Relaxed surfaces of Th4Pr3N7 (R3)

Miller indices refer to the conventional cell with roughly a = 9.7 Å, c = 9.0 Å. A slab's termination, or an adsorbate's site, needn't be the most stable one. Unless it was free, the lattice is the bulk crystal's, which may come from another functional.

A (12-32) slab (28 N, 12 Pr and 16 Th atoms), relaxed in r2SCAN with the first 28 atoms held:
56
Lattice="8.2024 0 0 1.6353 11.4794 0 0 0 23.5977" pbc="T T F"
N 9.001 5.75 10.405
N 7.382 10.58 10.403
Th 8.16 0.013 10.488
Pr 4.904 1.654 10.488
Th 1.603 3.306 10.488
N 3.981 4.076 10.508
Pr 6.522 4.919 10.506
Pr 3.249 6.588 10.513
N 5.773 7.519 10.504
Th 8.204 8.197 10.528
N 2.404 9.128 10.51
Th 4.871 9.862 10.499
N 2.339 0.801 10.601
N 7.452 2.425 10.58
N 1.646 3.2 12.997
N 4.9 9.849 12.998
N 0.036 0.138 13.097
Th 2.468 0.816 13.122
N 4.869 1.747 13.103
Th 7.337 2.482 13.092
Th 4.059 4.111 13.081
Pr 9.005 5.753 13.081
Th 5.705 7.405 13.081
N 8.083 8.175 13.102
Pr 2.421 9.018 13.099
Pr 7.35 10.687 13.106
N 6.44 4.9 13.194
N 3.35 6.523 13.173
N 4.918 1.583 7.929
Th 7.326 10.733 7.944
Pr 2.422 0.828 8.04
Pr 7.331 2.467 8.044
Th 4.108 4.092 8.024
N 6.516 5.106 7.958
Th 9.017 5.76 7.979
N 3.328 6.397 7.961
Th 5.69 7.363 8
Pr 2.448 9.051 8.022
N 1.734 3.525 8.073
N 8.058 8.093 8.12
N 5.026 9.795 8.073
N 9.616 11.433 8.089
N 2.285 0.753 15.533
N 7.37 2.485 15.502
N 4.174 4.33 15.514
N 5.744 7.203 15.495
Pr 4.889 9.868 15.542
Th 8.169 0.008 15.618
Pr 4.877 1.609 15.59
Pr 1.63 3.301 15.557
Th 6.548 4.921 15.627
N 9 5.905 15.639
Th 3.221 6.585 15.596
Th 8.179 8.24 15.59
N 2.259 9.001 15.648
N 7.542 10.614 15.643

A (02-21) slab (21 N, 9 Pr and 12 Th atoms), relaxed in r2SCAN with the first 16 atoms held:
42
Lattice="8.2024 0 0 -2.4659 7.8229 0 0 0 26.7366" pbc="T T F"
Pr 0.783 6.309 11.316
N 3.307 7.19 11.616
Th -2.464 7.822 11.864
N 2.404 0.883 12.154
Th 4.871 1.58 12.388
N 7.382 2.289 12.536
Th 1.593 3.121 12.918
N 3.974 3.827 13.286
Pr 6.539 4.669 13.462
N 0.884 5.366 13.804
Th 3.239 6.228 14.01
N 5.617 6.948 14.284
Pr -0.045 7.744 14.561
N 4.9 0.739 14.742
Pr 7.35 1.494 15.121
N 1.672 2.374 15.421
Th 1.635 4.987 8.126
N -0.554 4.476 8.181
N 3.955 5.899 8.572
Th -1.793 6.323 8.579
N 0.961 7.023 8.871
Th 5.701 0.153 9.191
N -0.098 0.682 9.569
Pr 2.465 1.559 9.738
N 4.994 2.271 10.114
Th -0.841 3.204 10.101
N 1.571 3.96 10.259
Pr 4.055 4.675 10.765
N -1.703 5.563 10.784
Th 4.131 3.058 15.647
N 6.542 3.89 16.129
Th 0.746 4.653 16.235
N 3.238 5.279 16.56
Th 5.681 6.243 16.725
N -0.221 6.92 16.921
Pr 2.436 7.775 17.161
N 7.481 0.694 17.471
Th 1.651 1.342 17.719
N 3.947 2.283 17.933
Pr 6.682 2.839 18.349
N 0.938 3.467 18.302
Pr 3.118 4.314 18.845

A (10-11) slab (14 N, 6 Pr and 8 Th atoms), relaxed in r2SCAN with the first 10 atoms held:
28
Lattice="6.3518 0 0 -1.0558 6.2635 0 0 0 27.4428" pbc="T T F"
Th 0.001 0.001 11.762
N 4.175 4.03 12.104
Pr 3.142 1.598 12.609
N 1.089 5.496 12.965
Pr -0.017 3.184 13.495
N 5.238 0.785 13.948
Th 3.152 4.805 14.342
N 2.163 2.558 14.891
Pr 1.053 0.161 15.226
N 5.197 4.039 15.777
N -0.111 1.688 8.214
Th 4.363 5.917 8.277
Pr 2.074 1.593 8.99
N 3.321 3.85 9.008
N -0.24 5.343 9.683
Th 5.286 2.927 9.932
N 4.319 0.537 10.198
Th 2.077 4.659 10.812
N 1.086 2.322 11.114
Th 4.228 1.73 16.086
N 2.115 5.652 16.614
Th 1.083 3.312 17.017
N -0.044 1.133 17.604
Th 4.241 4.988 17.825
N 3.332 2.689 18.117
Pr 2.035 0.184 18.719
N -0.154 4.21 18.79
Pr 5.179 2.181 19.557

A (21-31) slab (28 N, 12 Pr and 16 Th atoms), relaxed in r2SCAN with the first 20 atoms held:
56
Lattice="6.3518 0 0 3.1675 12.8402 0 0 0 27.3714" pbc="T T F"
Th 8.465 11.001 11.668
N 7.35 8.681 11.776
Th 6.326 6.337 12.067
N 5.231 3.991 12.425
Th 4.208 1.624 12.51
N 6.447 12.136 12.674
Pr 5.254 9.723 12.946
N 4.275 7.259 13.194
Th 3.138 5.021 13.356
N 2.145 2.737 13.573
Pr 1.053 0.304 13.798
N 3.071 10.807 14.051
Pr 2.095 8.411 14.202
N 7.309 5.978 14.35
Th 6.353 3.663 14.662
N 5.238 1.343 14.77
Th 7.382 11.839 15.061
N 6.287 9.493 15.419
Th 5.264 7.125 15.504
N 4.335 4.797 15.668
Pr 1.901 2.033 7.872
Pr 3.02 10.328 8.28
N 4.017 12.722 8.374
Th 7.442 5.66 8.709
N 8.165 7.889 8.685
N 6.458 3.072 8.9
Th 5.275 0.874 9.134
N 7.513 11.214 9.456
Th 6.365 8.915 9.588
N 5.628 6.561 9.774
Pr 4.328 4.219 9.926
N 3.148 1.748 10.052
N 4.157 10.064 10.375
Th 5.26 12.327 10.355
N 2.003 5.344 10.837
Pr 3.217 7.628 10.768
Pr 1.072 2.92 11.232
N 6.247 0.497 11.299
Pr 3.151 2.376 15.888
Th 4.151 10.527 16.391
N 5.345 12.735 16.357
Pr 2.087 5.848 16.769
N 3.235 8.226 16.762
N 1.053 3.451 17.21
N 8.226 11.5 17.264
Pr 6.331 1.079 17.375
Th 7.328 9.195 17.582
N 6.102 6.945 17.726
Th 5.281 4.518 17.972
N 4.12 2.336 18.25
N 5.464 10.25 18.359
Th 6.258 12.53 18.531
N 3.398 5.357 18.835
Pr 4.265 7.785 18.907
N 1.529 1.109 19.198
Th 2.276 3.209 19.259
